Relaxed surfaces of CsInS2 (C2/c)

Miller indices refer to the conventional cell with roughly a = 11.3 Å, b = 11.3 Å, c = 16.8 Å, beta = 99.8°. A slab's termination, or an adsorbate's site, needn't be the most stable one. Unless it was free, the lattice is the bulk crystal's, which may come from another functional.

A (001) slab (8 Cs, 8 In and 16 S atoms), relaxed in r2SCAN:
32
Lattice="7.9826 0 0 -0.0001 7.9826 0 0 0 30.2714" pbc="T T F"
S 1.003 1.988 8.161
S 4.994 1.989 8.217
Cs 1.003 5.985 8.848
Cs 4.994 5.985 8.926
In 2.975 1.991 9.639
In 7.013 1.991 9.639
S 3.041 4.038 11.063
S 6.947 4.039 11.063
S 3.041 7.928 11.066
S 6.947 7.928 11.066
In 1.003 0.014 12.455
In 1.003 3.971 12.453
Cs 4.994 1.995 13.367
Cs 4.994 5.979 13.395
S 1.002 5.983 13.923
S 1.002 1.993 13.955
S 4.992 3.988 16.349
S 4.992 7.978 16.316
Cs 1 3.992 16.876
Cs 1 7.976 16.904
In 4.991 1.975 17.816
In 4.991 6.001 17.819
S 2.952 2.043 19.205
S 7.03 2.043 19.205
S 2.953 5.933 19.208
S 7.029 5.933 19.208
In 3.018 7.981 20.632
In 6.963 7.981 20.633
Cs 1 3.987 21.346
Cs 4.991 3.987 21.423
S 0.999 0 22.054
S 4.991 0.001 22.111

A (110) slab (16 Cs, 16 In and 32 S atoms), relaxed in r2SCAN:
64
Lattice="7.9826 0 0 1.9886 16.3873 0 0 0 33.5223" pbc="T T F"
S 4.102 3.317 8.333
S 7.865 3.318 8.336
In 1.992 2.278 8.719
Cs 5.986 0.563 9.829
S 1.993 0.188 9.949
In 4.009 4.395 10.56
In 7.959 4.393 10.565
S 1.991 5.827 10.909
S 5.986 5.841 10.948
Cs 7.983 8.642 11.369
Cs 3.98 8.534 11.51
Cs 4.001 13.485 11.486
S 7.968 13.877 11.551
In 1.994 1.363 12.18
S 4.06 2.695 12.36
S 7.911 2.694 12.365
S 2.025 10.837 13.196
S 5.947 10.833 13.194
In 7.975 12.334 13.358
Cs 5.986 0.102 13.916
S 3.985 16.022 13.942
Cs 5.983 4.719 14.626
Cs 1.995 4.758 14.609
S 7.977 7.727 14.877
S 3.986 7.763 14.947
In 1.966 9.245 15.091
In 6.005 9.245 15.09
Cs 3.985 12.869 15.548
S 7.975 13.411 15.625
In 1.995 0.818 16.14
S 4.04 2.204 16.222
S 7.933 2.205 16.221
S 2.038 10.308 17.301
S 5.931 10.309 17.3
In 7.976 11.694 17.382
S 3.984 15.489 17.897
Cs 7.975 16.031 17.974
In 3.966 3.267 18.432
In 8.004 3.267 18.432
S 5.984 4.749 18.575
S 1.994 4.786 18.645
Cs 3.988 7.794 18.896
Cs 7.976 7.754 18.913
Cs 3.985 12.41 19.606
S 7.974 12.877 19.581
In 1.995 0.178 20.164
S 4.024 1.68 20.329
S 7.946 1.676 20.326
S 2.06 9.818 21.157
S 5.91 9.817 21.162
In 7.977 11.15 21.343
Cs 5.991 3.979 22.012
S 3.992 15.023 21.972
Cs 7.958 15.415 22.036
Cs 1.988 3.871 22.153
S 3.985 6.671 22.575
S 7.98 6.685 22.613
In 2.012 8.12 22.957
In 5.961 8.118 22.962
S 7.978 12.325 23.573
Cs 3.985 11.95 23.694
In 7.978 10.234 24.803
S 2.106 9.194 25.186
S 5.868 9.196 25.189

A (11-1) slab (16 Cs, 16 In and 32 S atoms), relaxed in r2SCAN with the first 26 atoms held:
64
Lattice="7.9826 0 0 1.9885 17.3354 0 0 0 31.3691" pbc="T T F"
In 5.991 0.576 12.515
In 1.992 6.316 12.527
Cs 1.996 10.487 13.13
Cs 5.98 10.469 13.138
S 2.044 16.643 13.056
S 5.931 16.645 13.056
S 5.987 2.647 13.898
Cs 2.001 2.149 14.083
Cs 5.981 6.131 14.736
S 1.995 5.633 14.921
Cs 3.991 15.147 15.68
Cs 7.974 15.129 15.689
S 4.04 8.971 15.763
S 7.926 8.973 15.763
In 5.99 1.965 16.292
In 1.992 7.704 16.304
S 8.039 0.65 16.703
S 3.942 0.651 16.702
S 5.982 12.349 16.705
S 1.994 12.384 16.694
In 3.971 10.971 17.209
In 7.996 10.973 17.208
S 5.985 4.06 17.627
Cs 2.003 3.545 17.814
Cs 5.979 7.495 18.495
S 1.997 6.98 18.682
S 7.88 6.41 8.239
S 4.105 6.363 8.253
Cs 3.976 12.321 8.34
In 1.99 5.639 9.057
S 2.104 15.208 9.229
S 5.875 15.201 9.226
In 7.979 16.308 9.343
S 2.029 9.789 9.483
S 5.982 9.821 9.503
In 7.98 8.407 9.73
In 4.026 8.349 9.759
Cs 2.007 0.772 10.147
S 5.986 1.256 10.1
Cs 6.01 4.738 10.755
S 1.975 4.24 11.076
In 1.993 14.6 11.668
In 5.985 14.601 11.667
S 4.073 7.553 12.126
S 7.921 7.591 12.1
S 3.99 13.238 12.155
S 7.979 13.291 12.296
In 7.993 0.148 19.124
In 3.982 0.157 19.127
S 3.986 16.009 19.523
S 4.021 10.438 19.615
S 7.941 10.427 19.62
S 7.975 16.073 19.735
In 5.986 3.513 20.047
Cs 5.981 13.227 20.059
In 1.99 9.01 20.168
Cs 1.994 13.185 20.166
S 3.922 2.14 20.56
S 8.045 2.128 20.559
S 6.028 5.386 21.51
Cs 1.89 5.193 21.722
Cs 5.777 8.593 22.332
S 2.076 8.574 22.495
Cs 5.98 0.727 22.752

A (111) slab (16 Cs, 16 In and 32 S atoms), relaxed in r2SCAN:
64
Lattice="7.9826 0 0 1.9888 19.0792 0 0 0 28.8534" pbc="T T F"
In 3.975 17.742 8.734
S 6.026 18.997 8.771
S 9.916 19.01 8.773
Cs 1.998 2.939 8.874
Cs 5.969 2.934 8.86
Cs 4.008 11.707 9.046
S 3.97 15.386 9.005
Cs 7.97 15.637 9.107
S 7.948 12.323 9.521
S 2.044 8.861 9.739
S 5.921 8.854 9.74
S 7.973 5.246 10.209
S 3.985 5.273 10.252
In 7.972 10.095 10.42
In 1.968 6.692 10.796
In 5.999 6.69 10.803
In 5.985 19.041 11.314
In 9.959 19.05 11.316
In 3.976 15.557 11.55
S 1.995 1.255 12.042
S 5.98 1.26 12.029
S 1.913 16.781 12.196
S 6.042 16.773 12.196
S 3.969 13.309 12.434
Cs 3.985 9.786 12.653
Cs 7.972 13.652 12.696
S 7.978 10.247 12.982
S 2.034 6.731 13.289
S 5.945 6.732 13.296
Cs 3.988 3.902 13.691
Cs 7.983 3.856 13.655
In 7.981 7.994 13.891
In 3.978 13.477 14.962
Cs 3.976 17.615 15.198
Cs 7.971 17.569 15.162
S 1.943 14.739 15.564
S 6.015 14.739 15.558
S 3.982 11.224 15.872
Cs 3.987 7.819 16.157
Cs 7.975 11.684 16.2
S 7.99 8.162 16.42
S 2.064 4.69 16.657
S 5.917 4.698 16.658
S 3.991 1.131 16.824
S 7.975 1.137 16.812
In 7.984 5.913 17.303
In 2.001 2.421 17.538
In 5.974 2.43 17.54
In 2.009 14.779 18.058
In 5.961 14.781 18.05
In 3.988 11.375 18.434
S 3.987 16.224 18.645
S 7.975 16.198 18.602
S 1.933 12.61 19.115
S 6.039 12.617 19.113
S 4.012 9.148 19.333
Cs 3.989 5.834 19.747
S 7.99 6.085 19.849
Cs 7.952 9.764 19.808
Cs 1.979 18.532 19.98
Cs 5.991 18.537 19.993
S 2.044 2.461 20.08
S 5.934 2.474 20.083
In 7.984 3.729 20.12
